Relaxed structures from a DFT study of the Si vacancy at the Si core of the basal 90° Shockley partial in SiC (P63mc)

They can include metastable forms and reference structures, such as a clean host or a free molecule. Learned potentials proposed many of the starting structures, and made any amorphous part.

The defect in the dipole's cell (C448Si447, charge +1, net moment 1 μB), relaxed in r2SCAN:
895
Lattice="19.5304 -20.1947 -1.4829 17.7455 20.1947 1.5496 0 0 12.3107" pbc="T T T"
C 7.009 -2.98 -0.083
Si 5.331 -2.255 -0.1
C 19.1 -17.967 -0.026
Si 20.901 -17.344 -0.028
C 20.984 -15.45 -0.006
C 15.693 -15.411 -0.01
Si 17.467 -14.792 -0.005
Si 22.777 -14.828 0
C 17.501 -12.903 0.015
C 22.815 -12.922 0.025
Si 15.735 -12.279 0.013
Si 21.042 -12.286 0.023
Si 26.389 -12.318 0.049
C 10.43 -10.423 0.018
C 15.736 -10.4 0.031
C 21.053 -10.391 0.041
Si 13.963 -9.781 0.03
Si 19.273 -9.759 0.041
C 8.649 -7.955 0.004
C 13.942 -7.903 0.049
Si 10.421 -7.359 0.035
C 31.792 -5.285 0.045
Si 6.934 -4.854 -0.032
Si 28.165 -4.606 0.046
C 33.69 -2.786 0.019
C 28.144 -2.583 0.033
Si 31.917 -2.111 0.009
C 26.399 -10.398 0.055
Si 24.618 -9.752 0.051
C 19.251 -7.863 0.059
C 24.614 -7.832 0.066
C 29.969 -7.821 0.059
Si 15.696 -7.259 0.059
Si 21.022 -7.231 0.065
Si 26.394 -7.186 0.068
C 10.412 -5.51 0.061
C 15.646 -5.375 0.083
C 20.97 -5.339 0.085
C 26.378 -5.257 0.081
Si 12.139 -4.82 0.083
Si 17.393 -4.727 0.088
Si 22.737 -4.694 0.091
C 12.085 -2.935 0.131
C 17.282 -2.835 0.11
C 22.629 -2.799 0.116
Si 15.485 -2.219 0.122
Si 20.799 -2.188 0.112
Si 26.218 -2.073 0.114
C 15.264 -0.334 0.149
C 20.6 -0.304 0.129
Si 18.785 0.323 0.123
Si 10.321 -2.409 0.157
C 25.943 -0.21 0.226
Si 13.433 0.278 0.197
Si 24.098 0.378 0.16
C 9.899 -0.575 0.454
C 8.309 -0.56 1.103
Si 7.889 -2.393 1.443
C 2.926 -0.318 1.419
Si 4.757 0.292 1.371
C 4.938 2.183 1.434
Si 6.779 2.766 1.441
Si 18.251 -17.326 1.517
C 23.658 -15.472 1.535
C 18.33 -15.437 1.532
Si 14.838 -14.771 1.533
Si 20.113 -14.81 1.537
Si 13.091 -12.276 1.547
Si 7.767 -7.352 1.536
C 7.779 -5.497 1.521
C 4.432 -2.876 1.451
Si 2.708 -2.213 1.457
Si 34.655 -2.174 1.543
C 34.865 -0.283 1.51
Si 36.677 0.338 1.513
C 31.602 2.329 1.51
Si 28.187 2.936 1.462
Si 33.375 2.908 1.523
C 6.821 4.675 1.497
C 28.196 4.805 1.504
Si 29.948 5.432 1.53
Si 10.43 10.436 1.549
C 15.796 12.315 1.538
C 21.099 12.283 1.536
Si 17.583 12.935 1.533
Si 22.872 12.885 1.536
Si 12.234 12.985 1.54
C 17.637 14.829 1.514
C 22.906 14.762 1.514
Si 14.084 15.504 1.519
Si 19.431 15.454 1.507
C 19.544 17.352 1.477
Si 17.801 18 1.482
C 14.858 -12.893 1.551
C 20.152 -12.911 1.558
C 25.489 -12.947 1.58
Si 18.385 -12.28 1.558
Si 23.713 -12.297 1.57
C 13.088 -10.411 1.564
C 18.389 -10.392 1.576
C 23.725 -10.391 1.585
Si 11.314 -9.81 1.56
Si 16.613 -9.765 1.574
Si 21.942 -9.756 1.584
Si 27.289 -9.754 1.598
C 11.302 -7.948 1.574
C 16.589 -7.876 1.594
C 21.928 -7.851 1.601
C 27.292 -7.822 1.605
Si 13.054 -7.299 1.59
Si 18.352 -7.243 1.601
Si 23.704 -7.213 1.607
Si 29.075 -7.187 1.599
C 13.02 -5.426 1.618
C 18.297 -5.355 1.623
C 23.667 -5.311 1.625
C 29.079 -5.24 1.594
Si 9.542 -4.919 1.602
Si 14.753 -4.753 1.627
Si 20.055 -4.714 1.627
Si 30.903 -4.658 1.586
Si 25.442 -4.649 1.63
C 19.941 -2.821 1.648
C 30.932 -2.688 1.571
Si 29.088 -2.256 1.594
Si 18.13 -2.202 1.65
Si 31.391 0.482 1.58
C 15.947 2.202 1.647
C 21.267 2.227 1.634
C 26.463 2.336 1.61
Si 12.309 2.768 1.647
Si 17.71 2.837 1.634
Si 23.002 2.875 1.629
C 12.241 4.672 1.605
C 17.621 4.726 1.606
C 22.93 4.757 1.598
Si 8.629 5.285 1.563
Si 14.024 5.331 1.602
Si 19.384 5.365 1.599
Si 24.67 5.428 1.583
C 8.637 7.219 1.558
C 13.994 7.241 1.579
C 19.342 7.258 1.578
C 24.647 7.295 1.569
C 29.954 7.304 1.554
Si 12.206 7.864 1.572
Si 17.561 7.88 1.577
Si 22.872 7.893 1.572
Si 28.184 7.914 1.553
C 12.206 9.781 1.556
C 17.55 9.773 1.558
C 22.858 9.764 1.559
Si 15.776 10.411 1.555
Si 21.09 10.396 1.555
Si 26.399 10.376 1.561
C 9.557 -3.089 1.667
C 14.654 -2.86 1.659
C 25.363 -2.743 1.659
Si 12.869 -2.261 1.68
Si 23.496 -2.161 1.658
C 17.934 -0.317 1.663
C 23.28 -0.281 1.692
Si 16.116 0.309 1.678
Si 21.452 0.338 1.665
C 10.514 2.084 1.65
C 12.582 -0.378 1.763
Si 26.746 0.496 1.778
Si 10.708 0.184 1.893
Si 29.146 0.45 2.66
Si 7.492 0.205 2.751
C 5.617 -0.361 2.881
Si 6.933 -4.854 3.046
C 7.009 -2.98 2.995
Si 5.33 -2.254 2.978
C 32.275 -0.254 3.045
Si 2.07 0.322 2.968
C 7.686 2.104 2.971
C 2.24 2.213 2.989
C 29.039 2.337 2.99
Si 4.056 2.825 2.982
Si 5.931 5.33 3.037
C 20.285 14.808 3.049
Si 22.068 15.422 3.044
Si 16.772 15.47 3.049
C 16.879 17.369 3.026
C 19.105 -17.967 3.053
Si 20.904 -17.344 3.05
C 15.693 -15.421 3.068
C 20.985 -15.45 3.072
Si 17.467 -14.797 3.074
Si 22.778 -14.827 3.078
C 17.501 -12.905 3.093
C 22.816 -12.922 3.103
Si 15.738 -12.273 3.093
Si 21.043 -12.286 3.101
Si 26.389 -12.319 3.127
C 10.429 -10.422 3.093
C 15.737 -10.396 3.11
C 21.053 -10.391 3.119
C 26.398 -10.399 3.133
Si 13.963 -9.78 3.107
Si 19.272 -9.759 3.119
Si 24.617 -9.753 3.13
C 8.648 -7.955 3.081
C 13.942 -7.902 3.126
C 19.251 -7.863 3.137
C 24.612 -7.835 3.144
C 29.97 -7.826 3.138
Si 10.42 -7.359 3.113
Si 15.696 -7.259 3.136
Si 21.022 -7.232 3.143
Si 26.391 -7.193 3.149
C 10.412 -5.51 3.139
C 31.803 -5.303 3.116
C 33.721 -2.806 3.086
C 28.145 -2.66 3.147
Si 31.965 -2.129 3.103
Si 34.057 0.36 3.056
C 34.21 2.247 3.06
Si 9.547 2.69 3.141
Si 25.598 2.947 3.15
Si 30.782 2.963 3.051
C 9.53 4.626 3.12
C 14.94 4.71 3.147
C 20.283 4.735 3.141
C 25.56 4.81 3.112
C 30.814 4.823 3.075
Si 11.323 5.295 3.134
Si 16.714 5.353 3.141
Si 22.036 5.38 3.132
Si 27.315 5.435 3.062
C 11.312 7.221 3.113
C 16.673 7.253 3.118
C 21.999 7.265 3.113
C 27.303 7.302 3.083
Si 9.532 7.862 3.098
Si 14.887 7.874 3.115
Si 20.222 7.883 3.113
Si 25.527 7.904 3.101
C 9.537 9.789 3.088
C 14.881 9.776 3.097
C 20.208 9.767 3.097
C 25.516 9.765 3.1
Si 13.104 10.419 3.091
Si 18.439 10.405 3.093
Si 23.741 10.382 3.095
C 13.121 12.338 3.077
C 18.456 12.301 3.075
C 23.74 12.256 3.079
Si 20.234 12.919 3.071
Si 14.917 12.951 3.073
C 14.965 14.851 3.055
C 15.646 -5.375 3.161
C 20.97 -5.339 3.162
C 26.373 -5.269 3.163
Si 12.139 -4.82 3.161
Si 17.393 -4.728 3.165
Si 22.737 -4.695 3.169
Si 28.164 -4.633 3.151
C 12.085 -2.935 3.209
C 17.282 -2.835 3.188
C 22.63 -2.8 3.192
Si 10.32 -2.409 3.235
Si 15.485 -2.219 3.199
Si 20.8 -2.189 3.187
Si 26.228 -2.093 3.212
C 15.264 -0.334 3.226
C 20.605 -0.305 3.199
Si 18.787 0.323 3.196
Si 24.118 0.374 3.236
C 13.251 2.17 3.199
C 18.618 2.214 3.175
C 23.893 2.254 3.169
Si 15.026 2.817 3.181
Si 20.369 2.85 3.168
C 25.981 -0.218 3.319
Si 13.433 0.278 3.274
C 9.899 -0.575 3.532
C 8.309 -0.56 4.181
C 29.663 -0.226 4.379
Si 4.756 0.292 4.449
C 4.432 -2.876 4.529
Si 7.889 -2.393 4.521
Si 2.708 -2.213 4.535
C 2.924 -0.318 4.5
C 4.937 2.183 4.513
Si 6.779 2.766 4.519
C 17.999 19.894 4.534
Si 18.249 -17.329 4.594
C 23.657 -15.472 4.613
C 18.33 -15.439 4.61
Si 14.838 -14.772 4.608
Si 20.113 -14.811 4.614
C 14.859 -12.892 4.628
C 20.152 -12.912 4.636
Si 13.094 -12.27 4.626
Si 18.385 -12.281 4.636
Si 23.713 -12.297 4.648
C 13.089 -10.406 4.642
Si 11.313 -9.81 4.637
Si 7.767 -7.352 4.614
C 7.778 -5.496 4.599
C 31.003 -2.769 4.639
Si 34.667 -2.181 4.623
Si 29.226 -2.067 4.62
C 34.888 -0.288 4.597
Si 36.688 0.337 4.597
Si 31.441 0.387 4.56
C 31.595 2.277 4.584
Si 33.369 2.889 4.601
Si 28.185 2.987 4.568
C 6.821 4.675 4.575
C 28.193 4.842 4.591
Si 8.629 5.285 4.641
Si 29.953 5.451 4.614
C 8.637 7.218 4.636
C 24.649 7.293 4.64
C 29.956 7.317 4.634
Si 12.206 7.863 4.65
Si 22.874 7.891 4.647
Si 28.182 7.915 4.627
C 12.207 9.78 4.633
C 17.55 9.773 4.636
C 22.859 9.763 4.636
Si 10.43 10.433 4.628
Si 15.776 10.41 4.632
Si 21.09 10.396 4.632
Si 26.399 10.377 4.637
C 15.796 12.314 4.614
C 21.099 12.283 4.614
Si 17.583 12.934 4.61
Si 22.871 12.886 4.613
Si 12.238 12.976 4.614
C 17.638 14.827 4.59
C 22.906 14.762 4.591
Si 14.096 15.491 4.594
Si 19.431 15.453 4.584
C 19.547 17.351 4.553
Si 17.804 17.998 4.558
C 25.489 -12.947 4.658
C 18.389 -10.393 4.654
C 23.725 -10.391 4.664
Si 16.614 -9.763 4.653
Si 21.941 -9.756 4.663
Si 27.29 -9.753 4.677
C 11.302 -7.948 4.651
C 16.589 -7.874 4.673
C 21.927 -7.851 4.68
C 27.294 -7.823 4.684
Si 13.054 -7.299 4.668
Si 18.352 -7.242 4.679
Si 23.704 -7.213 4.686
Si 29.078 -7.186 4.682
C 13.02 -5.426 4.696
C 18.297 -5.354 4.7
C 23.665 -5.312 4.704
C 29.093 -5.25 4.677
Si 9.542 -4.919 4.679
Si 14.753 -4.753 4.705
Si 20.055 -4.714 4.705
Si 25.44 -4.651 4.713
Si 30.926 -4.667 4.664
C 9.556 -3.089 4.745
C 14.654 -2.86 4.736
C 19.942 -2.82 4.725
C 25.356 -2.748 4.741
Si 18.131 -2.202 4.727
Si 23.495 -2.16 4.735
C 17.937 -0.316 4.738
Si 21.45 0.339 4.737
C 10.514 2.084 4.728
C 15.947 2.202 4.724
C 21.266 2.227 4.709
C 26.448 2.375 4.696
Si 12.309 2.768 4.725
Si 17.71 2.837 4.711
Si 23.002 2.873 4.703
C 12.241 4.672 4.682
C 17.621 4.726 4.683
C 22.931 4.756 4.671
Si 14.025 5.331 4.68
Si 19.385 5.364 4.676
Si 24.674 5.423 4.652
C 13.994 7.241 4.657
C 19.342 7.257 4.655
Si 17.561 7.88 4.654
Si 12.869 -2.261 4.758
C 12.582 -0.378 4.84
C 23.272 -0.279 4.761
Si 16.117 0.309 4.755
Si 26.672 0.538 4.942
Si 10.708 0.184 4.971
Si 7.492 0.205 5.829
Si 28.85 0.545 5.864
C 5.616 -0.361 5.96
C 7.686 2.104 6.049
C 19.1 -17.968 6.133
Si 20.9 -17.345 6.129
C 15.692 -15.422 6.144
Si 6.933 -4.854 6.124
C 7.008 -2.98 6.073
Si 5.33 -2.254 6.056
C 32.251 -0.265 6.104
Si 2.069 0.322 6.05
Si 34.044 0.354 6.129
C 2.239 2.213 6.068
C 34.21 2.242 6.138
C 29.026 2.388 6.095
Si 4.056 2.825 6.06
Si 30.778 2.95 6.124
C 30.818 4.819 6.148
Si 5.931 5.33 6.116
Si 27.307 5.459 6.143
Si 20.233 12.919 6.149
C 14.969 14.845 6.134
C 20.285 14.808 6.127
Si 22.068 15.422 6.122
Si 16.775 15.467 6.127
C 16.888 17.365 6.103
C 20.983 -15.451 6.15
Si 17.465 -14.798 6.151
Si 22.777 -14.828 6.156
C 17.501 -12.906 6.171
C 22.815 -12.922 6.181
Si 15.738 -12.273 6.17
Si 21.042 -12.287 6.179
Si 26.389 -12.318 6.205
C 10.429 -10.42 6.173
C 15.737 -10.396 6.188
C 21.052 -10.391 6.197
C 26.399 -10.398 6.212
Si 13.963 -9.779 6.186
Si 19.272 -9.759 6.197
Si 24.618 -9.751 6.207
C 8.648 -7.954 6.158
C 13.941 -7.901 6.205
C 19.251 -7.863 6.215
C 24.615 -7.832 6.221
C 29.972 -7.828 6.219
Si 10.42 -7.359 6.19
Si 15.696 -7.259 6.215
Si 21.022 -7.231 6.221
Si 26.396 -7.182 6.226
C 10.412 -5.51 6.216
C 15.646 -5.375 6.239
C 20.97 -5.338 6.24
C 26.382 -5.257 6.24
C 31.81 -5.319 6.201
Si 12.139 -4.82 6.239
Si 17.393 -4.727 6.243
Si 22.737 -4.693 6.248
Si 28.175 -4.582 6.209
C 33.733 -2.811 6.167
C 28.172 -2.606 6.177
Si 31.971 -2.151 6.166
C 23.879 2.257 6.248
Si 9.547 2.69 6.219
Si 20.368 2.85 6.244
Si 25.578 2.971 6.227
C 9.53 4.626 6.198
C 14.941 4.71 6.224
C 20.284 4.736 6.218
C 25.552 4.829 6.192
Si 11.324 5.295 6.212
Si 16.715 5.353 6.218
Si 22.037 5.38 6.208
C 11.313 7.221 6.191
C 16.674 7.253 6.196
C 22 7.265 6.189
C 27.299 7.319 6.162
Si 9.532 7.862 6.176
Si 14.887 7.873 6.193
Si 20.223 7.883 6.19
Si 25.524 7.909 6.177
C 9.537 9.788 6.167
C 14.882 9.776 6.174
C 20.208 9.767 6.174
C 25.513 9.769 6.176
Si 13.105 10.417 6.17
Si 18.439 10.405 6.171
Si 23.739 10.384 6.172
C 13.122 12.334 6.155
C 18.455 12.301 6.153
C 23.739 12.257 6.157
Si 14.918 12.947 6.151
C 12.085 -2.935 6.287
C 17.282 -2.834 6.265
C 22.63 -2.797 6.271
Si 10.32 -2.409 6.312
Si 15.485 -2.219 6.277
Si 20.801 -2.187 6.266
Si 26.229 -2.076 6.284
C 15.265 -0.334 6.303
C 20.606 -0.303 6.277
Si 18.788 0.323 6.274
Si 24.069 0.37 6.329
C 13.252 2.17 6.276
C 18.617 2.215 6.252
Si 15.026 2.817 6.258
C 25.859 -0.222 6.424
Si 13.434 0.278 6.352
C 9.899 -0.575 6.61
C 8.309 -0.56 7.259
C 29.633 -0.204 7.45
Si 4.756 0.292 7.528
C 4.431 -2.876 7.608
Si 7.889 -2.393 7.599
Si 2.707 -2.213 7.615
C 2.923 -0.318 7.58
Si 31.409 0.391 7.612
C 4.937 2.183 7.591
Si 6.779 2.766 7.597
Si 28.17 3.03 7.643
C 19.547 17.35 7.633
Si 17.804 17.998 7.639
C 17.998 19.893 7.621
Si 18.241 -17.331 7.672
C 23.657 -15.472 7.691
C 18.326 -15.44 7.689
Si 14.835 -14.773 7.683
Si 20.11 -14.812 7.692
C 14.858 -12.893 7.704
C 20.151 -12.913 7.714
C 25.489 -12.947 7.736
Si 13.093 -12.272 7.704
Si 18.383 -12.282 7.714
Si 23.713 -12.297 7.726
C 13.088 -10.408 7.721
C 18.389 -10.393 7.732
C 23.725 -10.39 7.742
Si 11.313 -9.809 7.716
Si 16.613 -9.765 7.732
Si 21.942 -9.755 7.74
C 11.302 -7.948 7.729
Si 7.767 -7.352 7.692
Si 13.054 -7.299 7.746
C 7.778 -5.496 7.677
C 29.089 -5.233 7.748
Si 30.92 -4.659 7.735
C 30.993 -2.759 7.709
Si 34.659 -2.181 7.704
Si 29.21 -2.051 7.676
C 34.858 -0.287 7.685
Si 36.671 0.337 7.679
C 31.592 2.276 7.657
Si 33.365 2.887 7.675
C 6.821 4.675 7.653
C 28.184 4.872 7.674
Si 8.629 5.285 7.719
Si 24.667 5.435 7.73
Si 29.953 5.455 7.687
C 8.637 7.218 7.714
C 13.995 7.241 7.735
C 19.343 7.257 7.733
C 24.647 7.302 7.719
C 29.957 7.321 7.71
Si 12.207 7.864 7.728
Si 17.562 7.88 7.732
Si 22.872 7.895 7.725
Si 28.182 7.918 7.707
C 12.208 9.78 7.712
C 17.551 9.773 7.714
C 22.857 9.766 7.714
Si 10.43 10.434 7.707
Si 15.776 10.409 7.711
Si 21.089 10.397 7.71
Si 26.398 10.378 7.715
C 15.796 12.314 7.694
C 21.098 12.284 7.692
Si 17.582 12.933 7.689
Si 22.871 12.886 7.691
Si 12.24 12.972 7.696
C 17.638 14.827 7.671
C 22.906 14.763 7.669
Si 14.097 15.486 7.673
Si 19.431 15.453 7.662
Si 27.291 -9.75 7.754
C 16.589 -7.876 7.751
C 21.929 -7.85 7.757
C 27.295 -7.819 7.761
Si 18.352 -7.242 7.757
Si 23.706 -7.21 7.763
Si 29.076 -7.172 7.755
C 13.02 -5.426 7.773
C 18.297 -5.354 7.778
C 23.667 -5.308 7.781
Si 9.542 -4.919 7.757
Si 14.753 -4.752 7.782
Si 20.055 -4.713 7.783
Si 25.444 -4.643 7.788
C 9.557 -3.089 7.822
C 14.655 -2.859 7.814
C 19.941 -2.819 7.802
C 25.359 -2.74 7.821
Si 12.87 -2.261 7.835
Si 18.131 -2.201 7.805
Si 23.494 -2.155 7.815
C 17.936 -0.315 7.816
Si 16.117 0.309 7.832
Si 21.438 0.34 7.826
C 10.514 2.084 7.805
C 15.947 2.202 7.802
C 21.259 2.229 7.788
C 26.434 2.4 7.768
Si 12.309 2.768 7.803
Si 17.71 2.837 7.789
Si 22.993 2.878 7.781
C 12.241 4.672 7.76
C 17.622 4.726 7.761
C 22.928 4.76 7.75
Si 14.025 5.331 7.758
Si 19.386 5.364 7.754
C 12.583 -0.378 7.918
C 23.246 -0.276 7.861
Si 10.709 0.184 8.048
Si 26.633 0.558 7.997
Si 7.493 0.205 8.906
Si 28.825 0.575 8.914
C 5.618 -0.361 9.037
Si 5.33 -2.255 9.134
Si 2.064 0.322 9.128
C 7.686 2.104 9.126
C 2.237 2.213 9.146
Si 4.055 2.825 9.138
C 19.095 -17.968 9.21
Si 20.898 -17.345 9.206
C 20.982 -15.451 9.227
C 15.686 -15.424 9.222
Si 17.462 -14.799 9.23
Si 22.776 -14.828 9.233
C 17.498 -12.907 9.249
Si 15.734 -12.279 9.249
C 8.648 -7.955 9.236
Si 6.934 -4.854 9.201
C 7.009 -2.98 9.151
C 33.713 -2.801 9.248
Si 31.945 -2.138 9.238
C 32.17 -0.254 9.202
Si 33.997 0.357 9.217
C 34.198 2.242 9.217
C 29.014 2.411 9.152
Si 30.77 2.954 9.19
C 30.815 4.82 9.222
Si 5.931 5.33 9.193
Si 27.303 5.465 9.227
C 27.299 7.323 9.246
C 9.537 9.788 9.245
Si 13.105 10.418 9.25
Si 18.438 10.405 9.25
C 13.123 12.334 9.239
C 18.454 12.302 9.232
C 23.739 12.258 9.234
Si 14.917 12.948 9.232
Si 20.233 12.919 9.227
C 14.968 14.846 9.217
C 20.284 14.809 9.206
Si 22.067 15.422 9.2
Si 16.773 15.469 9.207
C 16.884 17.367 9.185
C 22.815 -12.922 9.259
Si 21.042 -12.287 9.256
Si 26.389 -12.317 9.282
C 10.429 -10.421 9.252
C 15.735 -10.4 9.267
C 21.052 -10.391 9.274
C 26.399 -10.397 9.288
Si 13.963 -9.781 9.264
Si 19.273 -9.759 9.274
Si 24.619 -9.75 9.284
C 13.941 -7.902 9.283
C 19.251 -7.863 9.293
C 24.616 -7.83 9.299
C 29.97 -7.821 9.295
Si 10.42 -7.359 9.268
Si 15.696 -7.259 9.292
Si 21.022 -7.231 9.298
Si 26.397 -7.179 9.301
C 10.412 -5.51 9.294
C 15.646 -5.375 9.316
C 20.97 -5.338 9.318
C 26.383 -5.253 9.316
C 31.8 -5.303 9.283
Si 12.139 -4.82 9.316
Si 17.393 -4.727 9.321
Si 22.737 -4.693 9.324
Si 28.174 -4.567 9.282
C 17.282 -2.834 9.343
C 22.627 -2.798 9.349
C 28.168 -2.585 9.263
Si 20.798 -2.186 9.344
C 18.616 2.215 9.332
C 23.872 2.263 9.325
Si 9.548 2.691 9.296
Si 15.026 2.817 9.336
Si 20.366 2.851 9.324
Si 25.563 2.988 9.298
C 9.53 4.626 9.276
C 14.941 4.71 9.302
C 20.283 4.737 9.297
C 25.547 4.842 9.269
Si 11.324 5.295 9.29
Si 16.715 5.353 9.296
Si 22.037 5.382 9.288
C 11.313 7.221 9.269
C 16.674 7.253 9.274
C 22 7.267 9.269
Si 9.532 7.863 9.254
Si 14.887 7.874 9.271
Si 20.223 7.884 9.269
Si 25.523 7.91 9.258
C 14.882 9.776 9.253
C 20.208 9.768 9.252
C 25.512 9.77 9.256
Si 23.738 10.385 9.25
C 12.085 -2.935 9.364
Si 10.321 -2.409 9.39
Si 15.485 -2.219 9.354
Si 26.233 -2.062 9.36
C 15.265 -0.333 9.381
C 20.594 -0.303 9.361
Si 13.434 0.278 9.429
Si 18.783 0.323 9.355
Si 24.075 0.378 9.413
C 13.252 2.17 9.354
C 25.89 -0.196 9.519
C 9.899 -0.575 9.687
C 8.31 -0.56 10.336
Si 4.757 0.292 10.604
Si 18.242 -17.329 10.75
C 4.432 -2.876 10.685
Si 7.889 -2.393 10.676
Si 2.708 -2.213 10.692
C 2.925 -0.318 10.654
C 29.46 -0.061 10.666
Si 31.323 0.423 10.727
C 4.937 2.183 10.668
C 31.585 2.282 10.726
Si 6.779 2.766 10.675
Si 28.16 3.013 10.705
C 6.821 4.675 10.73
C 22.906 14.763 10.747
Si 19.43 15.454 10.741
C 19.543 17.352 10.712
Si 17.798 17.999 10.719
C 17.987 19.894 10.7
C 23.657 -15.472 10.768
C 18.326 -15.439 10.766
Si 14.821 -14.793 10.762
Si 20.111 -14.811 10.769
C 14.849 -12.907 10.783
C 20.151 -12.912 10.791
C 25.489 -12.947 10.813
Si 13.089 -12.277 10.781
Si 18.384 -12.28 10.79
Si 23.713 -12.297 10.803
C 13.088 -10.411 10.799
C 18.389 -10.393 10.808
C 23.725 -10.39 10.818
Si 11.313 -9.81 10.794
Si 16.613 -9.765 10.808
Si 21.942 -9.755 10.817
Si 27.29 -9.751 10.831
C 11.302 -7.949 10.807
C 16.589 -7.876 10.828
C 21.928 -7.85 10.834
C 27.294 -7.818 10.838
Si 7.767 -7.353 10.77
Si 13.054 -7.299 10.824
Si 18.352 -7.242 10.834
Si 23.705 -7.211 10.839
Si 29.075 -7.174 10.83
C 7.779 -5.497 10.754
C 29.083 -5.228 10.823
Si 9.542 -4.919 10.835
Si 30.902 -4.632 10.81
C 30.953 -2.71 10.79
Si 34.643 -2.175 10.783
Si 29.161 -1.987 10.783
C 34.829 -0.282 10.765
Si 36.659 0.338 10.757
C 26.413 2.431 10.836
Si 33.358 2.888 10.753
C 12.241 4.672 10.838
C 17.621 4.726 10.84
C 22.929 4.76 10.831
C 28.184 4.859 10.757
Si 8.629 5.285 10.797
Si 14.025 5.331 10.835
Si 19.385 5.365 10.833
Si 24.669 5.431 10.816
Si 29.948 5.445 10.764
C 8.637 7.219 10.792
C 13.994 7.241 10.813
C 19.343 7.258 10.811
C 24.648 7.298 10.802
C 29.956 7.313 10.788
Si 12.206 7.864 10.806
Si 17.561 7.88 10.81
Si 22.872 7.893 10.805
Si 28.183 7.916 10.789
C 12.206 9.782 10.79
C 17.55 9.773 10.792
C 22.858 9.765 10.792
Si 10.429 10.437 10.783
Si 15.776 10.411 10.789
Si 21.09 10.397 10.788
Si 26.398 10.377 10.794
C 15.795 12.316 10.774
C 21.098 12.284 10.769
Si 17.582 12.935 10.768
Si 22.871 12.886 10.769
Si 12.237 12.982 10.775
C 17.636 14.829 10.75
Si 14.089 15.494 10.752
C 13.02 -5.426 10.851
C 18.297 -5.355 10.856
C 23.666 -5.31 10.858
Si 14.753 -4.752 10.86
Si 20.055 -4.714 10.861
Si 25.441 -4.645 10.858
C 9.557 -3.089 10.9
C 14.654 -2.859 10.891
C 19.941 -2.82 10.881
C 25.356 -2.744 10.89
Si 12.87 -2.261 10.913
Si 18.13 -2.201 10.883
Si 23.491 -2.156 10.89
C 17.934 -0.316 10.897
C 23.248 -0.277 10.936
Si 16.116 0.309 10.912
Si 21.438 0.34 10.903
C 10.514 2.084 10.883
C 15.947 2.202 10.88
C 21.262 2.229 10.869
Si 12.309 2.768 10.88
Si 17.71 2.837 10.867
Si 22.997 2.879 10.861
C 12.583 -0.378 10.995
Si 10.709 0.184 11.126
Si 26.705 0.621 11.064
C 28.564 0.792 11.533
Si 7.493 0.205 11.983
C 5.618 -0.361 12.114
Si 2.067 0.322 12.201
C 7.687 2.104 12.204
C 2.238 2.213 12.222
C 28.975 2.175 12.17
Si 4.055 2.825 12.215
C 32.113 -0.226 12.309
Si 33.985 0.368 12.304
C 34.195 2.249 12.295
Si 30.738 2.885 12.257
C 30.787 4.773 12.298
Si 5.931 5.33 12.27
Si 27.309 5.452 12.308
C 11.312 7.221 12.346
C 22 7.266 12.347
C 27.3 7.313 12.325
Si 9.532 7.863 12.331
Si 14.886 7.874 12.348
Si 20.223 7.883 12.347
Si 25.525 7.907 12.338
C 9.537 9.789 12.321
C 14.881 9.777 12.331
C 20.208 9.767 12.33
C 25.514 9.768 12.334
Si 13.104 10.421 12.327
Si 18.439 10.405 12.327
Si 23.74 10.383 12.328
C 13.12 12.341 12.316
C 18.455 12.302 12.309
C 23.74 12.257 12.312
Si 20.233 12.919 12.305
Si 14.916 12.953 12.31
C 20.285 14.809 12.283
C 14.962 14.854 12.296
Si 22.068 15.422 12.277
Si 16.769 15.472 12.285
C 16.872 17.372 12.265
C 13.251 2.17 12.432
C 18.617 2.215 12.41
C 23.885 2.26 12.406
Si 9.548 2.691 12.374
Si 15.026 2.818 12.414
Si 20.368 2.851 12.403
Si 25.582 2.973 12.388
C 9.53 4.626 12.353
C 14.94 4.71 12.38
C 20.283 4.736 12.376
C 25.553 4.829 12.36
Si 11.323 5.295 12.367
Si 16.714 5.354 12.374
Si 22.036 5.381 12.367
C 16.673 7.253 12.352
C 17.995 19.894 13.768
